Relaxed structures: Ag2Li2TiS4

A uniaxial stress strained Ag2Li2TiS4 along [001]. Positive strain is tensile. Indices refer to the conventional cell of the ordered crystal (I-42m). The atoms and the rest of the lattice relaxed, so that the only stress is the imposed one.

Ag2Li2TiS4 (I-42m), relaxed in HSE06 (VASP):
{"group": "I-42m", "cell": {"a": 5.917, "c": 10.95}, "sites": [["Ag", "4e", 0, 0, 0.2736], ["Li", "4c", 0, 0.5, 0], ["S", "8i", 0.2267, 0.2267, 0.8885], ["Ti", "2a", 0, 0, 0]]}

Ag2Li2TiS4 (I-42m), relaxed in WC (Quantum ESPRESSO):
{"group": "I-42m", "cell": {"a": 5.875, "c": 10.576}, "sites": [["Ag", "4e", 0, 0, 0.2763], ["Li", "4c", 0, 0.5, 0], ["S", "8i", 0.2292, 0.2292, 0.8837], ["Ti", "2a", 0, 0, 0]]}

Ag2Li2TiS4 (I-42m), relaxed in r2SCAN-L (VASP):
{"group": "I-42m", "cell": {"a": 5.913, "c": 10.863}, "sites": [["Ag", "4e", 0, 0, 0.2755], ["Li", "4c", 0, 0.5, 0], ["S", "8i", 0.2287, 0.2287, 0.8879], ["Ti", "2a", 0, 0, 0]]}

Ag2Li2TiS4 (I-42m), -2% uniaxial strain along [001], relaxed in HSE06 (VASP):
{"group": "I-42m", "cell": {"a": 5.958, "c": 10.725}, "sites": [["Ag", "4e", 0, 0, 0.2775], ["Li", "4c", 0, 0.5, 0], ["S", "8i", 0.2258, 0.2258, 0.8873], ["Ti", "2a", 0, 0, 0]]}

Ag2Li2TiS4 (I-42m), -2% uniaxial strain along [001], relaxed in PBEsol (VASP):
{"group": "I-42m", "cell": {"a": 5.901, "c": 10.37}, "sites": [["Ag", "4e", 0, 0, 0.2798], ["Li", "4c", 0, 0.5, 0], ["S", "8i", 0.2285, 0.2285, 0.8825], ["Ti", "2a", 0, 0, 0]]}

Ag2Li2TiS4 (I-42m), -2% uniaxial strain along [001], relaxed in r2SCAN (VASP):
{"group": "I-42m", "cell": {"a": 5.974, "c": 10.544}, "sites": [["Ag", "4e", 0, 0, 0.2811], ["Li", "4c", 0, 0.5, 0], ["S", "8i", 0.2268, 0.2268, 0.8849], ["Ti", "2a", 0, 0, 0]]}

Ag2Li2TiS4 (I-42m), -1% uniaxial strain along [001], relaxed in HSE06 (VASP):
{"group": "I-42m", "cell": {"a": 5.937, "c": 10.835}, "sites": [["Ag", "4e", 0, 0, 0.2758], ["Li", "4c", 0, 0.5, 0], ["S", "8i", 0.2263, 0.2263, 0.8879], ["Ti", "2a", 0, 0, 0]]}

Ag2Li2TiS4 (I-42m), -1% uniaxial strain along [001], relaxed in PBEsol (VASP):
{"group": "I-42m", "cell": {"a": 5.88, "c": 10.476}, "sites": [["Ag", "4e", 0, 0, 0.2775], ["Li", "4c", 0, 0.5, 0], ["S", "8i", 0.229, 0.229, 0.8831], ["Ti", "2a", 0, 0, 0]]}

Ag2Li2TiS4 (I-42m), -1% uniaxial strain along [001], relaxed in r2SCAN (VASP):
{"group": "I-42m", "cell": {"a": 5.953, "c": 10.651}, "sites": [["Ag", "4e", 0, 0, 0.2788], ["Li", "4c", 0, 0.5, 0], ["S", "8i", 0.2273, 0.2273, 0.8854], ["Ti", "2a", 0, 0, 0]]}

Ag2Li2TiS4 (I-42m), +1% uniaxial strain along [001], relaxed in HSE06 (VASP):
{"group": "I-42m", "cell": {"a": 5.898, "c": 11.054}, "sites": [["Ag", "4e", 0, 0, 0.2717], ["Li", "4c", 0, 0.5, 0], ["S", "8i", 0.2271, 0.2271, 0.889], ["Ti", "2a", 0, 0, 0]]}

Ag2Li2TiS4 (I-42m), +1% uniaxial strain along [001], relaxed in PBEsol (VASP):
{"group": "I-42m", "cell": {"a": 5.837, "c": 10.687}, "sites": [["Ag", "4e", 0, 0, 0.2732], ["Li", "4c", 0, 0.5, 0], ["S", "8i", 0.2301, 0.2301, 0.8842], ["Ti", "2a", 0, 0, 0]]}

Ag2Li2TiS4 (I-42m), +1% uniaxial strain along [001], relaxed in r2SCAN (VASP):
{"group": "I-42m", "cell": {"a": 5.911, "c": 10.867}, "sites": [["Ag", "4e", 0, 0, 0.2747], ["Li", "4c", 0, 0.5, 0], ["S", "8i", 0.2283, 0.2283, 0.8865], ["Ti", "2a", 0, 0, 0]]}

Ag2Li2TiS4 (I-42m), +2% uniaxial strain along [001], relaxed in HSE06 (VASP):
{"group": "I-42m", "cell": {"a": 5.88, "c": 11.163}, "sites": [["Ag", "4e", 0, 0, 0.2698], ["Li", "4c", 0, 0.5, 0], ["S", "8i", 0.2275, 0.2275, 0.8895], ["Ti", "2a", 0, 0, 0]]}

Ag2Li2TiS4 (I-42m), +2% uniaxial strain along [001], relaxed in PBEsol (VASP):
{"group": "I-42m", "cell": {"a": 5.816, "c": 10.793}, "sites": [["Ag", "4e", 0, 0, 0.2713], ["Li", "4c", 0, 0.5, 0], ["S", "8i", 0.2306, 0.2306, 0.8847], ["Ti", "2a", 0, 0, 0]]}

Ag2Li2TiS4 (I-42m), +2% uniaxial strain along [001], relaxed in r2SCAN (VASP):
{"group": "I-42m", "cell": {"a": 5.89, "c": 10.974}, "sites": [["Ag", "4e", 0, 0, 0.2727], ["Li", "4c", 0, 0.5, 0], ["S", "8i", 0.2287, 0.2287, 0.887], ["Ti", "2a", 0, 0, 0]]}

Ag2Li2TiS4 (I-42m), +2% uniaxial strain along [001], relaxed in WC (Quantum ESPRESSO):
{"group": "I-42m", "cell": {"a": 5.832, "c": 10.788}, "sites": [["Ag", "4e", 0, 0, 0.2722], ["Li", "4c", 0, 0.5, 0], ["S", "8i", 0.2303, 0.2303, 0.8848], ["Ti", "2a", 0, 0, 0]]}

Ag2Li2TiS4 (I-42m), +2% uniaxial strain along [001], other dimensions held, relaxed in HSE06 (VASP):
{"group": "I-42m", "cell": {"a": 5.919, "c": 11.163}, "sites": [["Ag", "4e", 0, 0, 0.27], ["Li", "4c", 0, 0.5, 0], ["S", "8i", 0.2264, 0.2264, 0.8895], ["Ti", "2a", 0, 0, 0]]}

Ag2Li2TiS4 (I-42m), +2% uniaxial strain along [001], other dimensions held, relaxed in PBEsol (VASP):
{"group": "I-42m", "cell": {"a": 5.858, "c": 10.793}, "sites": [["Ag", "4e", 0, 0, 0.2717], ["Li", "4c", 0, 0.5, 0], ["S", "8i", 0.2295, 0.2295, 0.8846], ["Ti", "2a", 0, 0, 0]]}

Ag2Li2TiS4 (I-42m), +2% uniaxial strain along [001], other dimensions held, relaxed in r2SCAN (VASP):
{"group": "I-42m", "cell": {"a": 5.932, "c": 10.974}, "sites": [["Ag", "4e", 0, 0, 0.273], ["Li", "4c", 0, 0.5, 0], ["S", "8i", 0.2276, 0.2276, 0.887], ["Ti", "2a", 0, 0, 0]]}
